Relaxed structures from a DFT study of CH2C adsorbed on Si-terminated tetragonal MoSi2(112)

They can include metastable forms and reference structures, such as a clean host or a free molecule. Learned potentials proposed many of the starting structures, and made any amorphous part.

A slab (C2H2Mo24Si60), relaxed in rev-vdW-DF2 with the first 48 atoms held:
88
Lattice="12.8556 0 0 -3.222 9.6417 0 0 0 25" pbc="T T F"
Si 3.178 3.18 6
Si 9.606 3.18 6
Si -0.039 6.394 6
Si 6.389 6.394 6
Si 3.172 9.608 6
Si 9.6 9.608 6
Si 5.609 2.397 6.673
Si 12.036 2.397 6.673
Si 2.392 5.611 6.673
Si 8.82 5.611 6.673
Si -0.825 8.825 6.673
Si 5.603 8.825 6.673
Mo 1.581 1.583 7.321
Mo 8.009 1.583 7.321
Mo 4.793 4.797 7.321
Mo 11.22 4.797 7.321
Mo 1.576 8.011 7.321
Mo 8.004 8.011 7.321
Si 3.982 0.769 7.968
Si 10.41 0.769 7.968
Si 0.765 3.983 7.968
Si 7.193 3.983 7.968
Si 3.977 7.197 7.968
Si 10.404 7.197 7.968
Si 3.196 3.199 8.641
Si 9.624 3.199 8.641
Si -0.02 6.413 8.641
Si 6.407 6.413 8.641
Si 3.191 9.627 8.641
Si 9.619 9.627 8.641
Mo 5.597 2.385 9.289
Mo 12.024 2.385 9.289
Mo 2.38 5.599 9.289
Mo 8.808 5.599 9.289
Mo -0.836 8.813 9.289
Mo 5.591 8.813 9.289
Si 1.57 1.571 9.937
Si 7.997 1.571 9.937
Si 4.781 4.785 9.937
Si 11.209 4.785 9.937
Si 1.564 7.999 9.937
Si 7.992 7.999 9.937
Si 4 0.787 10.609
Si 10.428 0.787 10.609
Si 0.784 4.001 10.609
Si 7.212 4.001 10.609
Si 3.995 7.215 10.609
Si 10.423 7.215 10.609
Mo 3.186 3.193 11.274
Mo 9.613 3.19 11.28
Mo -0.031 6.407 11.266
Mo 6.398 6.402 11.259
Mo 3.194 9.621 11.28
Mo 9.606 9.623 11.296
Si 5.643 8.792 11.807
Si 5.613 2.392 11.855
Si 12.035 2.394 11.902
Si 2.398 5.613 11.85
Si 8.807 5.627 11.861
Si -0.825 8.833 11.859
Si 11.212 4.826 12.628
Si 1.578 1.597 12.732
Si 8 1.632 12.696
Si 4.796 4.811 12.72
Si 1.574 8.001 12.679
Si 7.996 8.018 12.753
Mo 4.02 0.811 13.16
Mo 10.417 0.819 13.213
Mo 0.789 4.033 13.166
Mo 7.243 4.023 13.181
Mo -2.406 7.218 13.168
Mo 4.005 7.228 13.167
Si 6.277 0.008 13.88
Si 3.141 3.209 13.869
Si 9.609 3.214 13.889
Si -0.04 6.384 13.867
Si 6.393 6.465 13.864
Si -3.051 9.546 13.903
Si 5.337 9.155 14.191
Si 5.5 2.63 14.34
Si 2.4 5.706 14.331
Si 8.803 5.713 14.362
Si -0.621 8.747 14.359
Si 11.94 2.723 14.468
C 11.866 0.908 14.956
C 10.741 0.355 15.615
H 7.53 8.937 15.896
H 10.12 0.995 16.251

A slab (C2H2Mo24Si60), relaxed in rev-vdW-DF2 with the first 48 atoms held:
88
Lattice="12.8556 0 0 -3.222 9.6417 0 0 0 25" pbc="T T F"
Si 3.178 3.18 6
Si 9.606 3.18 6
Si -0.039 6.394 6
Si 6.389 6.394 6
Si 3.172 9.608 6
Si 9.6 9.608 6
Si 5.609 2.397 6.673
Si 12.036 2.397 6.673
Si 2.392 5.611 6.673
Si 8.82 5.611 6.673
Si -0.825 8.825 6.673
Si 5.603 8.825 6.673
Mo 1.581 1.583 7.321
Mo 8.009 1.583 7.321
Mo 4.793 4.797 7.321
Mo 11.22 4.797 7.321
Mo 1.576 8.011 7.321
Mo 8.004 8.011 7.321
Si 3.982 0.769 7.968
Si 10.41 0.769 7.968
Si 0.765 3.983 7.968
Si 7.193 3.983 7.968
Si 3.977 7.197 7.968
Si 10.404 7.197 7.968
Si 3.196 3.199 8.641
Si 9.624 3.199 8.641
Si -0.02 6.413 8.641
Si 6.407 6.413 8.641
Si 3.191 9.627 8.641
Si 9.619 9.627 8.641
Mo 5.597 2.385 9.289
Mo 12.024 2.385 9.289
Mo 2.38 5.599 9.289
Mo 8.808 5.599 9.289
Mo -0.836 8.813 9.289
Mo 5.591 8.813 9.289
Si 1.57 1.571 9.937
Si 7.997 1.571 9.937
Si 4.781 4.785 9.937
Si 11.209 4.785 9.937
Si 1.564 7.999 9.937
Si 7.992 7.999 9.937
Si 4 0.787 10.609
Si 10.428 0.787 10.609
Si 0.784 4.001 10.609
Si 7.212 4.001 10.609
Si 3.995 7.215 10.609
Si 10.423 7.215 10.609
Mo 3.188 3.192 11.262
Mo 9.616 3.194 11.264
Mo -0.031 6.403 11.259
Mo 6.394 6.411 11.307
Mo 3.182 9.615 11.274
Mo 9.611 9.613 11.272
Si 12.045 2.4 11.842
Si 5.599 2.406 11.853
Si 2.389 5.599 11.851
Si 8.822 5.62 11.862
Si -0.815 8.816 11.853
Si 5.615 8.824 11.881
Si 7.998 1.595 12.636
Si 1.584 1.586 12.731
Si 4.788 4.789 12.716
Si 11.227 4.788 12.698
Si 1.581 8.017 12.724
Si 8.01 8.043 12.722
Mo 4.035 0.806 13.183
Mo 10.434 0.818 13.166
Mo 0.795 4.018 13.166
Mo 7.251 3.997 13.164
Mo -2.411 7.233 13.166
Mo 4.027 7.25 13.225
Si 6.394 0.006 13.877
Si 9.615 3.146 13.861
Si 3.195 3.243 13.861
Si 6.589 6.301 13.882
Si -0.06 6.43 13.853
Si 9.589 9.622 13.866
Si -0.768 2.443 14.316
Si 2.296 5.784 14.335
Si -0.861 8.963 14.341
Si 5.654 2.458 14.35
Si 9.082 5.479 14.364
Si 5.462 9.243 14.538
C 5.349 7.204 14.86
C 5.432 7.997 16.072
H 4.503 8.161 16.632
H 6.329 7.937 16.7
